Relaxed structures: Ia-3 La2O3(110) on F-43m AlP(110)

1 cell of La2O3(110) on 4 of AlP(110), with [1-11] along [1-1-1]; the film is strained by −3.6% and −3.6% in the plane and +4.0% along its normal. The learned potential PET-MAD placed the film on the substrate, for up to three pairs of terminations. DFT then relaxed up to 6 Å on each side of the interface, with the rest of the substrate held and the rest of the film rigid, and the same atoms of each slab alone.

The interface (40 Al, 40 La, 60 O and 40 P atoms), relaxed in r2SCAN+rVV10:
180
Lattice="7.7267 5.4636 0 -7.7267 5.4636 0 0 0 51.84" pbc="T T F"
P -0.005 1.223 6.798
P -3.868 6.686 6.798
P -0.005 6.686 6.798
P 3.858 6.686 6.798
Al -1.936 2.326 7.406
Al 1.927 2.326 7.406
Al -1.936 7.79 7.406
Al 1.927 7.79 7.406
Al -0.001 0.003 8.82
Al -3.864 5.467 8.82
Al -0.001 5.466 8.82
Al 3.862 5.466 8.82
P -5.797 4.099 8.915
P -1.934 4.099 8.915
P 1.93 4.099 8.915
P 5.793 4.099 8.915
P 0 1.342 10.813
P -3.863 6.806 10.813
P 0 6.806 10.813
P 3.863 6.806 10.813
Al -1.93 2.717 10.852
Al 1.933 2.717 10.852
Al -1.93 8.181 10.852
Al 1.933 8.181 10.852
Al 0 0 12.76
P -5.795 4.098 12.76
P -1.932 4.098 12.76
P 1.932 4.098 12.76
P 5.795 4.098 12.76
Al -3.863 5.464 12.76
Al 0 5.464 12.76
Al 3.863 5.464 12.76
P 0 1.366 14.692
Al -1.932 2.732 14.692
Al 1.932 2.732 14.692
P -3.863 6.83 14.692
P 0 6.83 14.692
P 3.863 6.83 14.692
Al -1.932 8.195 14.692
Al 1.932 8.195 14.692
Al 0 0 16.623
P -5.795 4.098 16.623
P -1.932 4.098 16.623
P 1.932 4.098 16.623
P 5.795 4.098 16.623
Al -3.863 5.464 16.623
Al 0 5.464 16.623
Al 3.863 5.464 16.623
P 0 1.366 18.555
Al -1.932 2.732 18.555
Al 1.932 2.732 18.555
P -3.863 6.83 18.555
P 0 6.83 18.555
P 3.863 6.83 18.555
Al -1.932 8.195 18.555
Al 1.932 8.195 18.555
P 1.935 4.123 20.438
Al -0.009 0.015 20.507
P -1.932 4.093 20.48
P 5.796 4.113 20.451
Al -3.861 5.457 20.483
Al 0.001 5.467 20.495
Al 3.868 5.484 20.523
P 1.928 9.561 20.484
Al 1.911 2.718 22.312
Al -1.889 8.171 22.329
Al -1.974 2.771 22.434
P -3.863 6.865 22.38
Al 1.954 8.174 22.392
P -0.032 1.381 22.459
P 0.026 6.791 22.465
P 3.873 6.785 22.544
P 1.917 3.987 24.239
P -1.832 9.474 24.25
P -5.745 4.099 24.305
P -2.036 4.151 24.349
Al -0.006 5.275 24.341
Al -3.917 5.522 24.314
Al 0.054 10.815 24.321
Al 3.902 5.146 24.352
O 0.066 0.612 25.949
O 0.074 6.15 25.904
O -3.939 6.398 25.89
O 3.891 5.809 26.001
La 2.118 7.353 26.143
La -1.935 1.911 26.315
La -1.856 7.404 26.319
La 1.728 2.223 26.582
O -0.317 3.201 27.121
O 3.882 8.093 27.521
La -3.896 4.825 28.026
O 0.996 8.089 27.981
O -2.012 8.959 27.985
La 0.003 10.271 28.193
O 2.168 3.793 28.253
O -2.007 6.081 28.334
La 0.137 5.008 28.357
O -5.748 6.174 28.543
La 4.077 5.053 28.555
O 6.075 6.341 28.619
La -1.714 7.692 30.138
O -0.119 3.48 30.232
O -3.743 3.988 30.238
La 1.951 8.031 30.313
La 1.953 2.419 30.377
O 0.314 6.375 30.383
O 4.05 3.465 30.503
O 3.593 6.376 30.499
O -0.097 9.401 30.472
La -2.081 2.21 30.59
La -0.154 4.992 32.185
O -5.778 6.314 32.157
O -2.074 6.552 32.231
O 5.932 6.079 32.396
O 1.802 3.78 32.516
La -3.857 4.928 32.452
La 3.87 4.926 32.455
O -1.94 3.546 32.748
O 2.089 8.768 32.674
La 0.167 10.333 32.726
La 2.103 2.203 34.27
O 4.156 3.516 34.422
O 0.13 5.967 34.407
O 3.694 6.409 34.388
La -1.935 1.958 34.538
La -1.927 7.305 34.536
O 0.177 0.954 34.683
O -3.979 5.961 34.671
O -0.284 8.985 34.655
La 1.77 7.665 34.807
O -1.913 3.547 36.326
O 1.789 3.301 36.402
La 3.712 4.856 36.354
La 0.008 4.929 36.622
O 2.071 9.248 36.563
La 0.008 10.403 36.622
O 5.664 6.079 36.684
O -1.773 6.552 36.841
La -3.697 4.999 36.891
O 1.927 6.312 36.914
La -1.757 2.199 38.437
O 0.294 0.877 38.592
O 3.992 3.889 38.573
O -0.169 8.914 38.553
La 1.939 2.551 38.709
La 1.941 7.905 38.703
O -0.12 3.897 38.84
O -4.142 6.337 38.821
O -3.682 3.446 38.853
La -2.089 7.653 38.972
O 1.923 6.279 40.465
O 5.648 6.55 40.544
La -0.162 10.463 40.515
O -1.794 6.067 40.736
La 3.875 4.91 40.784
La -3.878 4.952 40.768
O 1.795 9.247 40.808
O 2.087 3.282 41.029
La 0.165 4.844 41.025
O -1.935 8.993 41.075
La 2.102 7.682 42.554
O 0.143 0.521 42.731
O -3.591 3.524 42.691
O -4.053 6.374 42.748
La -1.896 1.908 42.832
La -1.967 7.413 42.904
O 3.788 5.97 42.98
O 0.17 6.398 43.006
O -0.233 3.579 43.085
La 1.825 2.258 43.281
O -2.031 9.12 44.494
La -4.092 4.832 44.613
O 1.717 8.754 44.575
La 0.023 5.048 44.822
La 0.032 10.396 44.811
O 2.096 4.061 44.887
O -2.038 5.805 44.899
O 5.916 6.567 45.025
La 4.128 5.106 45.086
O -5.818 6.223 45.075

The strained slab of Ia-3 La2O3(110) alone (40 La and 60 O atoms), relaxed in r2SCAN+rVV10:
100
Lattice="7.7267 5.4636 0 -7.7267 5.4636 0 0 0 33.6" pbc="T T F"
La 2.168 7.602 7.274
O 0.066 0.428 7.402
O -3.631 3.37 7.42
O -3.988 6.615 7.385
La -1.942 1.749 7.491
O 0.142 6.561 7.594
La -1.942 7.417 7.572
O 3.627 6.001 7.694
La 1.666 2.104 7.765
O -0.358 3.313 7.845
La -4.004 4.848 9.153
O -1.945 8.991 9.212
O 1.805 8.699 9.275
La 0.041 4.92 9.444
O 2.069 3.711 9.471
O -2.041 6.115 9.503
La -0.005 10.355 9.522
O 5.913 6.516 9.735
La 3.996 4.965 9.818
O -5.831 6.286 9.773
O -3.722 3.918 11.44
La -1.75 7.623 11.359
O -0.168 3.441 11.452
O 0.292 6.339 11.49
La 1.921 2.421 11.6
La 1.942 8.01 11.606
O 3.573 6.334 11.742
O -0.142 9.327 11.748
O 4.035 3.413 11.764
La -2.104 2.197 11.856
La -0.153 4.97 13.414
O -5.778 6.292 13.386
O -2.074 6.53 13.46
O 5.933 6.058 13.625
O 1.802 3.759 13.745
La -3.857 4.907 13.681
La 3.87 4.905 13.684
O 2.089 8.746 13.903
O -1.939 3.524 13.977
La 0.168 10.312 13.955
La 2.104 2.181 15.499
O 0.131 5.945 15.635
O 3.694 6.387 15.617
O 4.157 3.494 15.651
La -1.935 1.936 15.767
La -1.927 7.283 15.765
O 0.177 0.932 15.912
O -3.979 5.94 15.9
O -0.284 8.963 15.884
La 1.77 7.644 16.036
O 1.789 3.28 17.631
O -1.913 3.525 17.555
La 3.712 4.834 17.583
O 2.071 9.226 17.792
La 0.008 4.908 17.851
O 5.664 6.057 17.912
La 0.008 10.381 17.851
La -3.696 4.977 18.12
O 1.928 6.291 18.143
O -1.772 6.53 18.07
La -1.756 2.177 19.666
O 0.295 0.855 19.82
O 3.992 3.867 19.802
O -0.169 8.892 19.782
La 1.939 2.53 19.938
La 1.941 7.883 19.931
O -4.142 6.315 20.05
O -3.682 3.424 20.082
O -0.119 3.876 20.069
La -2.089 7.632 20.201
O 1.923 6.258 21.694
La -0.162 10.441 21.744
O 5.648 6.528 21.773
La -3.877 4.93 21.997
La 3.875 4.889 22.013
O -1.794 6.046 21.965
O 1.795 9.225 22.037
O 2.087 3.26 22.258
La 0.166 4.822 22.254
O -1.934 8.971 22.304
La 2.102 7.66 23.782
O -3.591 3.502 23.92
O 0.143 0.499 23.96
O -4.053 6.352 23.977
La -1.895 1.887 24.061
La -1.967 7.391 24.133
O 3.788 5.949 24.209
O 0.17 6.377 24.235
O -0.233 3.558 24.314
La 1.825 2.236 24.51
O -2.031 9.098 25.723
La -4.092 4.811 25.842
O 1.717 8.732 25.804
La 0.033 10.374 26.04
O 2.096 4.039 26.116
La 0.023 5.026 26.05
O -2.038 5.784 26.128
La 4.128 5.084 26.315
O -5.818 6.201 26.304
O 5.916 6.546 26.254

The interface (40 Al, 40 La, 60 O and 40 P atoms), relaxed in r2SCAN+rVV10:
180
Lattice="7.7267 5.4636 0 -7.7267 5.4636 0 0 0 51.84" pbc="T T F"
P -0.005 1.223 6.689
P -3.868 6.686 6.689
P -0.005 6.686 6.689
P 3.858 6.686 6.689
Al -1.936 2.326 7.296
Al 1.927 2.326 7.296
Al -1.936 7.79 7.296
Al 1.927 7.79 7.296
Al -0.001 0.003 8.711
Al -3.864 5.467 8.711
Al -0.001 5.466 8.711
Al 3.862 5.466 8.711
P -5.797 4.099 8.806
P -1.934 4.099 8.806
P 1.93 4.099 8.806
P 5.793 4.099 8.806
P 0 1.342 10.704
Al -1.93 2.717 10.743
Al 1.933 2.717 10.743
P -3.863 6.806 10.704
P 0 6.806 10.704
P 3.863 6.806 10.704
Al -1.93 8.181 10.743
Al 1.933 8.181 10.743
Al 0 0 12.651
P -5.795 4.098 12.651
P -1.932 4.098 12.651
P 1.932 4.098 12.651
P 5.795 4.098 12.651
Al -3.863 5.464 12.651
Al 0 5.464 12.651
Al 3.863 5.464 12.651
P 0 1.366 14.582
Al -1.932 2.732 14.582
Al 1.932 2.732 14.582
P -3.863 6.83 14.582
P 0 6.83 14.582
P 3.863 6.83 14.582
Al -1.932 8.195 14.582
Al 1.932 8.195 14.582
Al 0 0 16.514
P -5.795 4.098 16.514
P -1.932 4.098 16.514
P 1.932 4.098 16.514
P 5.795 4.098 16.514
Al -3.863 5.464 16.514
Al 0 5.464 16.514
Al 3.863 5.464 16.514
P 0 1.366 18.446
Al -1.932 2.732 18.446
Al 1.932 2.732 18.446
P -3.863 6.83 18.446
P 0 6.83 18.446
P 3.863 6.83 18.446
Al -1.932 8.195 18.446
Al 1.932 8.195 18.446
Al -0.006 10.896 20.329
P -1.931 4.107 20.35
P 1.93 4.111 20.353
Al -3.854 5.472 20.391
Al 0.006 5.491 20.426
Al 3.858 5.48 20.421
P -1.938 9.548 20.388
P 1.943 9.547 20.387
P -0.041 1.419 22.224
Al 1.96 2.712 22.248
Al -2.013 2.76 22.279
P -3.84 6.826 22.332
Al -1.909 8.169 22.325
Al 1.956 8.206 22.35
P 0.034 6.809 22.423
P 3.842 6.77 22.446
Al -0.012 10.536 23.627
P 1.871 3.86 24.233
P -1.956 4.054 24.187
P -5.755 4.189 24.264
Al 3.752 5.156 24.29
Al 0.009 5.261 24.311
Al -3.765 5.471 24.297
P -1.913 9.492 24.319
O 3.714 5.821 25.931
O 0.049 6.028 25.907
O -3.727 6.307 25.864
La -2.091 1.811 26.139
La 1.876 1.764 26.449
La 1.953 7.488 26.395
La -1.727 7.459 26.667
O -0.15 2.656 26.854
O -3.735 2.936 27.148
O 0.185 8.664 27.069
La 0.198 4.576 28.089
O 2.289 3.216 28.202
O -5.909 5.803 28.312
O 5.878 6.221 28.324
La 3.868 4.979 28.382
La -3.821 4.793 28.474
O -1.745 5.856 28.486
O 1.826 6.246 28.539
O -2.272 8.722 28.617
La -0.186 10.061 28.795
La 1.806 1.956 30.246
O -3.844 3.256 30.269
O -0.105 3.542 30.263
La -1.912 1.884 30.481
La -1.9 7.301 30.529
O 0.15 8.464 30.526
O -3.973 6.169 30.577
O 4.028 5.685 30.704
La 2.116 7.235 30.782
O 0.037 0.547 30.87
La -3.67 4.578 32.341
O 2.079 2.887 32.477
O -1.619 5.899 32.495
O -2.082 8.79 32.457
La 0.026 4.225 32.613
La 0.027 9.799 32.606
O -2.033 2.879 32.744
O 1.671 5.903 32.724
O 2.131 8.794 32.757
La 3.724 4.587 32.875
O 0.035 0.463 34.395
La -2.067 7.248 34.423
O -3.988 5.688 34.469
O 4.019 6.161 34.634
La 1.956 1.848 34.691
La 1.957 7.313 34.694
O -0.111 8.459 34.755
O 0.176 3.472 34.912
La -1.746 1.907 34.964
O 3.874 3.231 34.986
La 0.19 10.037 36.508
O 1.781 5.831 36.627
O -1.783 6.273 36.645
O 2.243 8.724 36.661
La 3.878 4.818 36.776
La -3.841 4.935 36.774
O -2.197 3.255 36.893
O 5.99 5.822 36.921
O -5.892 6.279 36.91
La -0.143 4.575 37.046
O 3.901 3.23 38.565
La 1.799 7.384 38.592
O -0.124 8.938 38.641
O 0.158 2.992 38.802
La -1.905 1.837 38.86
O 3.751 6.161 38.922
La -1.906 7.31 38.86
La 2.117 1.777 39.13
O -3.686 5.688 39.079
O 0.014 5.927 39.153
La 4.055 4.552 40.672
O -2.071 3.336 40.769
O 6.115 5.88 40.79
O 2.104 8.371 40.777
La 0.039 4.341 40.929
La 0.018 9.685 40.934
O -6.05 5.883 41.037
O 2.13 3.311 41.093
O -2.041 8.298 41.096
La -4 4.596 41.163
La -2.025 1.782 42.711
O 3.778 5.69 42.782
O 0.062 5.921 42.751
O -3.729 6.088 43.027
La 1.962 7.316 42.979
La 1.926 1.836 43.083
O -0.107 3.048 43.062
O 0.158 8.967 43.244
O -3.823 3.219 43.321
La -1.772 7.361 43.365
O 2.309 3.41 44.703
La 0.293 4.652 44.762
O 6.06 6.239 44.822
O -5.898 5.632 44.937
La -3.82 4.76 44.973
La 3.896 4.983 45.013
O -1.792 5.578 45.134
O 1.897 6.351 45.104
O -2.124 8.828 45.098
La -0.203 10.079 45.255

The strained slab of Ia-3 La2O3(110) alone (40 La and 60 O atoms), relaxed in r2SCAN+rVV10:
100
Lattice="7.7267 5.4636 0 -7.7267 5.4636 0 0 0 33.6" pbc="T T F"
O 0.076 5.988 7.249
La -2.148 1.663 7.279
O 3.783 5.661 7.299
O -0.13 2.72 7.507
O -3.717 6.384 7.46
La 1.948 7.267 7.494
La 1.95 1.731 7.554
La -1.663 7.351 7.74
O 0.255 8.873 7.786
O -3.72 3.064 7.888
La 0.169 4.509 9.084
O 2.214 3.179 9.293
O -5.935 5.824 9.351
O 5.92 6.245 9.37
La -3.802 4.82 9.451
La 3.876 4.865 9.504
O -1.704 5.833 9.603
O 1.837 6.242 9.607
O -2.167 8.69 9.669
La -0.143 9.994 9.792
La 1.794 1.908 11.332
O -3.826 3.214 11.285
O -0.117 3.47 11.346
La -1.904 1.842 11.581
O -3.965 6.142 11.63
La -1.878 7.257 11.595
O 0.176 8.437 11.554
O 4.045 5.657 11.803
La 2.137 7.21 11.845
O 0.042 0.472 11.902
La -3.664 4.547 13.398
O 2.084 2.857 13.534
O -2.076 8.759 13.514
O -1.613 5.869 13.553
La 0.031 4.195 13.67
La 0.033 9.768 13.664
O -2.027 2.849 13.801
O 1.677 5.873 13.782
O 2.137 8.764 13.814
La 3.73 4.556 13.933
O 0.041 0.432 15.452
O -3.982 5.658 15.527
La -2.061 7.218 15.481
La 1.962 1.818 15.748
O 4.025 6.13 15.691
La 1.963 7.283 15.751
O -0.105 8.429 15.812
La -1.74 1.876 16.022
O 3.88 3.2 16.044
O 0.182 3.442 15.97
La 0.196 10.007 17.566
O 1.786 5.801 17.684
O -1.777 6.243 17.702
O 2.249 8.694 17.718
La 3.884 4.788 17.834
La -3.835 4.905 17.831
O -2.192 3.225 17.95
O 5.996 5.792 17.979
O -5.887 6.248 17.967
La -0.137 4.544 18.103
O 3.906 3.199 19.622
La 1.805 7.354 19.649
O -0.118 8.908 19.698
La -1.899 1.807 19.917
O 0.163 2.962 19.859
La -1.9 7.28 19.918
O 3.757 6.131 19.979
O -3.68 5.658 20.136
La 2.123 1.747 20.187
O 0.02 5.897 20.21
La 4.061 4.522 21.73
O -2.065 3.306 21.826
O 6.121 5.85 21.847
O 2.11 8.34 21.834
La 0.045 4.311 21.986
La 0.024 9.654 21.991
O -6.045 5.852 22.095
O 2.135 3.281 22.151
La -3.994 4.566 22.22
O -2.035 8.267 22.153
La -2.02 1.752 23.769
O 3.784 5.659 23.839
O 0.068 5.891 23.808
La 1.968 7.285 24.036
La 1.931 1.805 24.141
O -0.102 3.018 24.12
O -3.723 6.058 24.084
O 0.164 8.937 24.302
O -3.817 3.189 24.378
La -1.767 7.331 24.422
O 2.315 3.38 25.761
La 0.299 4.622 25.819
O 6.066 6.209 25.879
La -3.814 4.73 26.03
O -5.892 5.601 25.994
La 3.902 4.952 26.07
O -1.786 5.548 26.191
O 1.903 6.321 26.161
O -2.118 8.798 26.155
La -0.197 10.049 26.313
